Relaxed point defects in TaON (P21/c)

Each is one defect in a periodic cell, named by the atoms that it adds and removes. Nearby atoms may have rearranged, and its site needn't be the most stable one. Unless it was free, the lattice is the bulk crystal's, which may come from another functional.

One interstitial Mn atom (MnN32O32Ta32, charge +3, atomic moments summing to 3.8 μB), loosely relaxed in r2SCAN:
97
Lattice="-1.7299 0 10.2272 9.0779 0 5.1073 -0.8649 10.0696 5.1136" pbc="T T T"
Ta 0.608 0.211 1.524
N -0.157 3.749 2.651
O 1.584 0.873 3.314
Ta 0.34 2.293 4.01
O 2.061 3.398 4.313
N 3.866 1.238 4.951
N -0.601 3.806 5.211
N 4.373 3.813 5.195
N -0.62 8.845 5.233
O 1.187 1.622 5.868
O 6.15 1.661 5.876
O 1.194 6.68 5.897
Ta 2.885 2.749 6.177
Ta 7.861 2.762 6.201
Ta 2.932 7.627 6.196
Ta 4.938 0.227 6.512
Ta -0.103 0.232 6.553
Ta 4.926 5.233 6.562
Ta -0.079 5.258 6.564
O 1.634 4.148 6.874
O 6.611 4.168 6.876
O 1.549 9.165 6.904
N 3.438 1.274 7.499
N 8.302 1.312 7.586
N 3.436 6.267 7.56
N -1.027 3.745 7.76
N 3.94 3.72 7.75
N -1.078 8.777 7.789
N 3.893 8.753 7.759
O 0.767 0.902 8.403
O 5.689 0.863 8.449
O 0.755 5.911 8.436
O 5.729 5.902 8.45
Ta 2.454 4.805 8.751
Ta 7.443 4.814 8.768
Ta 2.444 9.816 8.814
Ta -0.531 2.297 9.086
Ta 4.472 2.312 9.085
Ta -0.523 7.309 9.125
Ta 4.472 7.321 9.098
O 6.168 3.382 9.417
O 1.19 8.415 9.425
O 6.166 8.424 9.432
O 1.188 3.413 9.459
N 7.935 1.226 10.128
N 2.919 1.26 10.057
N 2.992 6.258 10.102
N 7.965 6.268 10.119
N -1.456 3.803 10.317
N 3.526 3.824 10.309
N -1.477 8.832 10.332
N 3.504 8.837 10.315
Mn 1.63 0.244 10.923
O 0.307 1.604 10.999
O 5.278 1.656 10.99
O 0.319 6.651 10.987
O 5.287 6.685 11.005
Ta 7.007 2.755 11.317
Ta 2.05 2.896 11.323
Ta 2.043 7.721 11.288
Ta 6.987 7.756 11.322
Ta 4.173 0.222 11.69
Ta -0.96 5.266 11.679
Ta 4.058 5.278 11.666
O 0.753 4.171 12.009
O 5.737 4.156 11.994
O 0.754 9.143 11.961
O 5.739 9.198 11.987
N 2.514 1.235 12.548
N 7.493 1.287 12.673
N 2.559 6.295 12.67
N 7.52 6.314 12.675
N 3.116 8.721 12.833
N 3.079 3.739 12.88
N -1.899 8.79 12.896
O 4.841 0.867 13.573
O -0.099 5.947 13.566
O 4.864 5.919 13.558
Ta 1.67 9.82 13.637
Ta 1.586 4.813 13.882
Ta 6.575 4.801 13.879
Ta 6.526 9.84 13.909
Ta 3.604 2.298 14.216
Ta -1.373 7.343 14.238
Ta 3.627 7.295 14.217
O 5.295 3.401 14.549
O 5.267 8.444 14.573
O 0.313 8.509 14.594
N 7.074 1.241 15.241
N 2.139 6.272 15.224
N 7.073 6.259 15.232
N 2.538 8.952 15.438
O 4.41 6.694 16.116
Ta 6.155 7.754 16.445
O 4.877 9.159 17.134
N 6.659 6.323 17.794
Ta 5.709 9.835 19.021

One interstitial Mn atom (MnN32O32Ta32, charge +1, atomic moments summing to 1.9 μB), loosely relaxed in r2SCAN:
97
Lattice="-1.7299 0 10.2272 9.0779 0 5.1073 -0.8649 10.0696 5.1136" pbc="T T T"
Ta 0.685 0.221 1.498
N -0.165 3.755 2.659
O 1.6 0.883 3.332
Ta 0.353 2.303 4.01
O 2.072 3.396 4.322
N 3.861 1.245 4.982
N -0.584 3.818 5.219
N 4.378 3.821 5.206
N -0.617 8.847 5.233
O 1.186 1.645 5.889
O 6.155 1.668 5.883
O 1.171 6.658 5.896
Ta 2.894 2.76 6.205
Ta 7.863 2.765 6.212
Ta 2.888 7.676 6.196
Ta 4.919 0.243 6.544
Ta -0.09 0.244 6.559
Ta -0.085 5.266 6.575
Ta 4.909 5.257 6.574
O 1.63 4.161 6.893
O 6.61 4.181 6.879
O 1.528 9.122 6.941
N 3.446 1.303 7.521
N 8.342 1.309 7.573
N 3.429 6.296 7.578
N -1.03 3.763 7.782
N 3.941 3.752 7.763
N -1.066 8.793 7.796
N 3.892 8.774 7.787
O 0.757 0.915 8.426
O 5.725 0.897 8.442
O 0.748 5.93 8.455
O 5.73 5.93 8.453
Ta 2.464 4.829 8.769
Ta 7.438 4.83 8.776
Ta 2.451 9.826 8.816
Ta -0.52 2.31 9.109
Ta 4.474 2.32 9.11
Ta -0.522 7.332 9.135
Ta 4.459 7.346 9.114
O 6.186 3.417 9.43
O 6.165 8.448 9.444
O 1.197 3.417 9.462
O 1.186 8.435 9.462
N 7.955 1.242 10.123
N 3 1.33 10.077
N 2.97 6.296 10.123
N 7.943 6.271 10.131
N -1.454 3.812 10.332
N 3.542 3.87 10.313
N -1.483 8.848 10.342
N 3.501 8.854 10.342
Mn 1.792 0.186 10.992
O 0.348 1.586 11.027
O 5.334 1.685 10.98
O 0.308 6.68 11.016
O 5.282 6.703 11.015
Ta 2.068 2.843 11.326
Ta 7.017 2.773 11.323
Ta 2.032 7.772 11.332
Ta 6.989 7.776 11.333
Ta 4.139 0.289 11.705
Ta -0.949 5.273 11.687
Ta 4.041 5.297 11.674
O 0.764 4.17 12.007
O 5.746 4.185 12.002
O 0.757 9.191 11.983
O 5.739 9.206 12.001
N 2.538 1.293 12.627
N 7.515 1.307 12.676
N 2.544 6.323 12.686
N 7.516 6.334 12.686
N 3.091 3.772 12.884
N -1.898 8.801 12.901
N 3.103 8.764 12.88
O 4.868 0.901 13.582
O -0.124 5.902 13.571
O 4.853 5.95 13.572
Ta 1.62 9.879 13.761
Ta 1.59 4.821 13.886
Ta 6.568 4.819 13.889
Ta 6.538 9.857 13.904
Ta 3.593 2.313 14.229
Ta -1.376 7.341 14.236
Ta 3.602 7.326 14.228
O 0.306 8.394 14.541
O 5.301 3.418 14.555
O 5.264 8.466 14.583
N 7.094 1.249 15.239
N 2.125 6.276 15.238
N 7.074 6.271 15.238
N 2.473 8.985 15.481
O 4.4 6.716 16.126
Ta 6.14 7.781 16.454
O 4.877 9.18 17.14
N 6.656 6.335 17.791
Ta 5.712 9.848 19.018

One interstitial Mn atom (MnN32O32Ta32, charge +5, atomic moments summing to 3.7 μB), loosely relaxed in r2SCAN:
97
Lattice="-1.7299 0 10.2272 9.0779 0 5.1073 -0.8649 10.0696 5.1136" pbc="T T T"
Ta 0.55 0.24 1.635
N -0.147 3.768 2.668
O 1.562 0.875 3.349
Ta 0.324 2.329 4.058
O 2.045 3.402 4.346
N 3.842 1.242 4.998
N -0.645 3.805 5.227
N 4.365 3.808 5.21
N -0.527 8.904 5.222
O 1.174 1.631 5.947
O 6.152 1.682 5.886
O 1.215 6.726 5.892
Ta 2.89 2.753 6.194
Ta 7.847 2.785 6.208
Ta 2.986 7.667 6.196
Ta 4.981 0.228 6.483
Ta -0.089 0.216 6.571
Ta 4.916 5.236 6.563
Ta -0.064 5.273 6.563
O 1.671 9.324 6.78
O 1.636 4.164 6.879
O 6.604 4.17 6.889
N 3.458 1.273 7.554
N 8.264 1.363 7.641
N 3.433 6.292 7.566
N -1.055 3.769 7.749
N 3.931 8.766 7.735
N 3.943 3.725 7.769
N -1.073 8.792 7.817
O 0.754 5.893 8.441
O 5.673 0.822 8.466
O 5.731 5.89 8.458
O 0.715 0.833 8.574
Ta 2.444 4.779 8.758
Ta 7.432 4.812 8.761
Ta 2.468 9.88 8.772
Ta 4.479 2.325 9.111
Ta -0.597 2.409 9.121
Ta -0.493 7.305 9.132
Ta 4.496 7.32 9.1
O 6.159 3.337 9.39
O 1.222 8.417 9.373
O 6.223 8.412 9.416
O 1.168 3.374 9.457
N 3.023 6.228 10.097
N 7.984 6.279 10.11
N 2.715 1.051 10.182
N 7.923 1.209 10.158
Mn 1.002 0.166 10.278
N 3.481 3.74 10.322
N -1.469 3.834 10.33
N 3.539 8.854 10.264
N -1.441 8.832 10.366
O 5.181 1.633 10.986
O 0.345 6.661 10.977
O 5.299 6.701 11.007
O 0.259 1.644 11.051
Ta 2.084 7.702 11.235
Ta 6.959 2.732 11.324
Ta 7 7.758 11.304
Ta 2.026 2.809 11.381
Ta 4.03 0.159 11.699
Ta 4.044 5.248 11.671
Ta -0.941 5.281 11.69
O 5.799 9.239 11.945
O 0.747 4.148 12.023
O 5.727 4.155 11.964
O 0.821 9.155 11.992
N 2.553 1.315 12.686
N 7.513 1.3 12.688
N 2.547 6.306 12.665
N 7.536 6.337 12.662
N 3.251 8.675 12.754
N 3.081 3.776 12.89
N -1.866 8.785 12.908
O 4.878 5.896 13.534
O 4.845 0.862 13.57
O -0.084 5.982 13.557
Ta 1.88 9.742 13.582
Ta 1.591 4.81 13.885
Ta 6.556 4.834 13.871
Ta 6.502 9.854 13.931
Ta 3.609 2.31 14.222
Ta -1.377 7.315 14.237
Ta 3.646 7.272 14.231
O 5.31 3.414 14.54
O 5.334 8.395 14.549
O 0.381 8.557 14.584
N 2.138 6.255 15.23
N 7.094 6.268 15.234
N 7.04 1.262 15.277
N 2.737 8.808 15.367
O 4.442 6.646 16.11
Ta 6.125 7.76 16.445
O 4.892 9.189 17.109
N 6.649 6.324 17.791
Ta 5.698 9.886 19

One interstitial Mn atom (MnN32O32Ta32, charge +2, atomic moments summing to 1 μB), loosely relaxed in r2SCAN:
97
Lattice="-1.7299 0 10.2272 9.0779 0 5.1073 -0.8649 10.0696 5.1136" pbc="T T T"
Ta 0.666 0.203 1.498
N -0.16 3.75 2.651
O 1.594 0.879 3.312
Ta 0.349 2.287 3.998
O 2.06 3.409 4.313
N 3.878 1.242 4.927
N -0.595 3.812 5.208
N 4.384 3.818 5.188
N -0.639 8.836 5.236
O 1.197 1.622 5.852
O 6.157 1.658 5.871
O 1.187 6.656 5.872
Ta 2.892 2.754 6.175
Ta 7.868 2.756 6.202
Ta 2.9 7.649 6.214
Ta -0.094 0.238 6.549
Ta 4.932 0.23 6.512
Ta 4.917 5.243 6.563
Ta -0.083 5.253 6.562
O 1.629 4.144 6.88
O 6.613 4.169 6.872
O 1.528 9.105 6.972
N 3.456 1.285 7.476
N 8.333 1.299 7.565
N 3.434 6.272 7.573
N 3.938 3.733 7.745
N -1.03 3.744 7.763
N -1.075 8.774 7.794
N 3.898 8.751 7.779
O 0.776 0.942 8.364
O 5.715 0.877 8.431
O 0.753 5.918 8.435
O 5.734 5.915 8.443
Ta 2.457 4.806 8.757
Ta 7.439 4.816 8.763
Ta 2.438 9.799 8.804
Ta -0.526 2.285 9.083
Ta 4.477 2.306 9.081
Ta -0.525 7.311 9.128
Ta 4.463 7.323 9.107
O 6.177 3.4 9.417
O 6.154 8.437 9.44
O 1.181 3.407 9.457
O 1.176 8.421 9.465
N 2.974 1.291 10.036
N 7.95 1.23 10.114
N 2.976 6.269 10.11
N 7.954 6.273 10.114
N -1.451 3.798 10.32
N 3.525 3.833 10.301
N -1.484 8.832 10.339
N 3.493 8.837 10.33
Mn 1.764 0.095 10.932
O 0.364 1.5 10.972
O 5.313 1.664 10.965
O 0.315 6.651 10.995
O 5.28 6.676 11.007
Ta 2.04 2.82 11.292
Ta 7.01 2.757 11.31
Ta 2.035 7.742 11.316
Ta 6.978 7.759 11.331
Ta 4.143 0.254 11.671
Ta -0.952 5.265 11.677
Ta 4.043 5.267 11.658
O 0.75 4.145 12.003
O 5.737 4.158 11.996
O 0.748 9.148 11.991
O 5.734 9.191 11.994
N 2.465 1.187 12.498
N 7.499 1.286 12.662
N 2.555 6.289 12.672
N 7.516 6.311 12.674
N 3.07 3.707 12.86
N 3.106 8.737 12.865
N -1.901 8.795 12.903
O 4.836 0.891 13.552
O 4.851 5.919 13.562
O -0.088 5.971 13.561
Ta 1.65 9.871 13.705
Ta 1.59 4.808 13.871
Ta 6.574 4.801 13.879
Ta 6.534 9.841 13.901
Ta 3.606 2.307 14.215
Ta -1.385 7.343 14.247
Ta 3.616 7.298 14.218
O 5.294 3.405 14.554
O 5.262 8.451 14.577
O 0.247 8.637 14.676
N 7.084 1.238 15.229
N 2.121 6.275 15.225
N 7.069 6.256 15.233
N 2.489 8.96 15.469
O 4.402 6.701 16.117
Ta 6.143 7.767 16.451
O 4.874 9.168 17.134
N 6.663 6.33 17.794
Ta 5.701 9.834 19.013

One interstitial Mn atom (MnN32O32Ta32, charge +4, atomic moments summing to 2.9 μB), loosely relaxed in r2SCAN:
97
Lattice="-1.7299 0 10.2272 9.0779 0 5.1073 -0.8649 10.0696 5.1136" pbc="T T T"
Ta 0.616 0.196 1.529
N -0.146 3.756 2.655
O 1.594 0.88 3.294
Ta 0.345 2.287 4.006
O 2.062 3.414 4.312
N 3.902 1.253 4.902
N -0.601 3.812 5.207
N 4.38 3.837 5.197
N -0.634 8.845 5.24
O 1.2 1.611 5.834
O 6.163 1.674 5.904
O 1.198 6.688 5.884
Ta 2.882 2.758 6.16
Ta 7.882 2.768 6.218
Ta 2.918 7.608 6.244
Ta -0.115 0.244 6.545
Ta 4.955 0.227 6.505
Ta 4.935 5.241 6.572
Ta -0.078 5.257 6.559
O 1.633 4.147 6.869
O 6.62 4.177 6.884
O 1.566 9.146 6.927
N 3.447 1.27 7.46
N 8.312 1.306 7.588
N 3.444 6.252 7.575
N 3.936 3.717 7.743
N -1.022 3.744 7.75
N 3.898 8.734 7.795
N -1.076 8.772 7.794
O 0.772 0.954 8.33
O 0.76 5.915 8.427
O 5.686 0.859 8.451
O 5.737 5.908 8.455
Ta 2.449 4.799 8.75
Ta 7.448 4.819 8.768
Ta 2.441 9.796 8.816
Ta -0.536 2.291 9.062
Ta 4.477 2.316 9.069
Ta -0.52 7.308 9.128
Ta 4.477 7.315 9.117
O 6.164 3.387 9.417
O 1.186 8.411 9.44
O 1.171 3.417 9.461
O 6.156 8.435 9.451
N 2.896 1.272 10.007
N 7.93 1.232 10.124
N 2.991 6.248 10.106
N 7.97 6.281 10.117
N -1.436 3.801 10.319
N 3.516 3.812 10.304
N -1.482 8.83 10.334
N 3.492 8.834 10.341
Mn 1.682 0.19 10.9
O 0.356 1.495 10.939
O 5.27 1.662 10.981
O 0.327 6.639 10.983
O 5.286 6.672 11.017
Ta 7.006 2.762 11.31
Ta 2.028 2.878 11.291
Ta 2.046 7.705 11.296
Ta 6.983 7.752 11.331
Ta 4.207 0.229 11.693
Ta -0.954 5.27 11.682
Ta 4.062 5.258 11.659
O 5.733 4.144 12.008
O 0.747 4.155 12.011
O 0.735 9.12 11.967
O 5.735 9.193 12.002
N 2.43 1.122 12.418
N 7.468 1.287 12.667
N 2.576 6.264 12.668
N 7.522 6.307 12.677
N 3.064 3.67 12.87
N 3.106 8.705 12.866
N -1.909 8.804 12.904
O 4.805 0.889 13.573
O 4.865 5.902 13.563
O -0.074 5.989 13.568
Ta 1.665 9.839 13.586
Ta 1.587 4.818 13.878
Ta 6.599 4.805 13.882
Ta 6.525 9.839 13.913
Ta 3.653 7.265 14.215
Ta -1.377 7.359 14.248
Ta 3.645 2.351 14.266
O 5.306 3.421 14.583
O 5.249 8.456 14.592
O 0.251 8.693 14.664
N 7.08 1.248 15.245
N 2.139 6.299 15.227
N 7.073 6.259 15.238
N 2.437 9.013 15.498
O 4.408 6.707 16.12
Ta 6.161 7.754 16.452
O 4.867 9.15 17.152
N 6.67 6.332 17.803
Ta 5.701 9.837 19.035
